Relaxed surfaces of Sr2Pd6Ge (C2/m)

Miller indices refer to the conventional cell with roughly a = 10.2 Å, b = 5.9 Å, c = 6.2 Å, beta = 105.8°. A slab's termination, or an adsorbate's site, needn't be the most stable one. Unless it was free, the lattice is the bulk crystal's, which may come from another functional.

A (001) slab (3 Ge, 18 Pd and 6 Sr atoms), relaxed in r2SCAN:
27
Lattice="5.7778 0 0 -2.8889 5.023 0 0 0 30.9322" pbc="T T F"
Pd 0 1.684 7.8
Pd -1.416 4.155 7.769
Pd 1.416 4.155 7.769
Sr 2.889 1.663 8.531
Ge 2.889 4.976 9.559
Sr 0 3.347 10.53
Pd 1.467 0.865 11.402
Pd 4.311 0.865 11.402
Pd 2.889 3.328 11.407
Pd 0 0.027 13.624
Pd -1.416 2.501 13.625
Pd 1.416 2.501 13.625
Sr 2.889 0.024 14.465
Ge 2.889 3.382 15.466
Sr 0 1.716 16.467
Pd 2.889 1.714 17.308
Pd -1.416 4.263 17.307
Pd 1.416 4.263 17.307
Pd 1.422 0.876 19.531
Pd 4.356 0.876 19.531
Pd 2.889 3.436 19.525
Sr 0 3.416 20.402
Ge 2.889 1.788 21.373
Sr 0 0.078 22.401
Pd 2.889 0.057 23.132
Pd -1.416 2.609 23.163
Pd 1.416 2.609 23.163

A (001) slab (6 Ge, 36 Pd and 12 Sr atoms), relaxed in r2SCAN:
54
Lattice="5.7945 0 0 -0.0334 10.0171 0 0 0 33.1485" pbc="T T F"
Ge -0.006 9.983 7.996
Sr 2.891 8.273 8.542
Sr 5.753 3.428 8.608
Pd 1.576 0.897 9.558
Pd 4.305 0.889 9.577
Pd 2.883 3.339 9.625
Pd 1.491 5.806 9.604
Pd 4.339 5.847 9.645
Pd 0.021 8.169 9.563
Pd -0.007 9.995 11.733
Pd 4.347 2.539 11.791
Pd -0.016 4.982 11.779
Pd 2.92 4.98 11.799
Pd 1.463 7.553 11.776
Pd 2.831 9.97 11.773
Sr 1.46 2.479 12.578
Sr 4.367 7.493 12.586
Ge 4.385 0.807 13.595
Ge 1.465 5.824 13.616
Sr 4.38 4.145 14.632
Sr 1.464 9.155 14.624
Pd 2.94 1.64 15.448
Pd 0.08 1.639 15.46
Pd 1.501 4.108 15.466
Pd 0.023 6.652 15.459
Pd 2.96 6.657 15.467
Pd 4.378 9.125 15.463
Pd 1.447 0.806 17.682
Pd 4.384 0.811 17.689
Pd 2.906 3.356 17.683
Pd 1.468 5.824 17.7
Pd 4.327 5.824 17.688
Pd -0.004 8.355 17.685
Sr 0.027 3.318 18.517
Sr 2.909 8.325 18.524
Ge 2.942 1.639 19.532
Ge 0.022 6.656 19.553
Sr 2.947 4.984 20.57
Sr 0.007 9.987 20.563
Pd 1.487 2.483 21.349
Pd 4.423 2.481 21.369
Pd 0.06 4.925 21.358
Pd 1.543 7.51 21.375
Pd 4.381 7.486 21.415
Pd 2.911 9.927 21.372
Pd 0.068 1.616 23.504
Pd 2.916 1.658 23.545
Pd 1.525 4.124 23.524
Pd 0.102 6.574 23.572
Pd 2.831 6.566 23.59
Pd 4.353 9.312 23.586
Sr 4.449 4.035 24.541
Sr 1.483 9.208 24.606
Ge 4.38 7.497 25.152

A (100) slab (3 Ge, 18 Pd and 6 Sr atoms), relaxed in r2SCAN:
27
Lattice="5.7778 0 0 0 6.1396 0 0 0 27.7621" pbc="T T F"
Sr 0 3.373 7.48
Pd 1.442 0.206 7.766
Pd 4.336 0.206 7.766
Pd 2.889 2.526 8.148
Ge 2.889 4.803 9.039
Pd 2.889 0.854 10.259
Sr 0 0.08 10.358
Pd 1.38 3.259 10.358
Pd 4.398 3.259 10.358
Sr 2.889 4.717 12.533
Pd 1.46 1.561 12.556
Pd 4.318 1.561 12.556
Pd 0 3.93 12.761
Ge 0 0 13.881
Pd 0 2.21 15.001
Sr 2.889 1.422 15.229
Pd 1.46 4.579 15.206
Pd 4.318 4.579 15.206
Pd 1.38 2.881 17.404
Pd 4.398 2.881 17.404
Sr 0 6.06 17.404
Pd 2.889 5.285 17.503
Ge 2.889 1.337 18.723
Pd 2.889 3.613 19.614
Pd 1.442 5.933 19.996
Pd 4.336 5.933 19.996
Sr 0 2.767 20.283

A (110) slab (3 Ge, 18 Pd and 6 Sr atoms), relaxed in r2SCAN:
27
Lattice="5.7945 0 0 -1.4227 5.9725 0 0 0 29.2198" pbc="T T F"
Sr 1.487 5.389 7.778
Pd 4.334 4.257 7.911
Pd 1.48 1.923 9.06
Pd 4.389 1.885 9.112
Ge -1.4 5.96 9.656
Pd 0.096 4.042 10.21
Pd 2.861 3.996 10.212
Sr 2.905 0.765 11.44
Pd 0.026 1.598 11.624
Pd 1.466 3.687 12.667
Sr 4.379 4.521 12.802
Pd 1.466 1.245 14.047
Pd 4.403 1.259 14.049
Ge 1.491 5.286 14.61
Pd 0.002 3.341 15.171
Pd 2.939 3.355 15.173
Sr 0.026 0.08 16.417
Pd 2.939 0.913 16.553
Pd 4.379 3.002 17.596
Sr 1.5 3.835 17.78
Pd 1.544 0.604 19.008
Pd 4.309 0.558 19.01
Ge 4.382 4.612 19.564
Pd 0.017 2.715 20.107
Pd 2.925 2.677 20.16
Pd 0.071 0.344 21.308
Sr 1.495 5.184 21.442
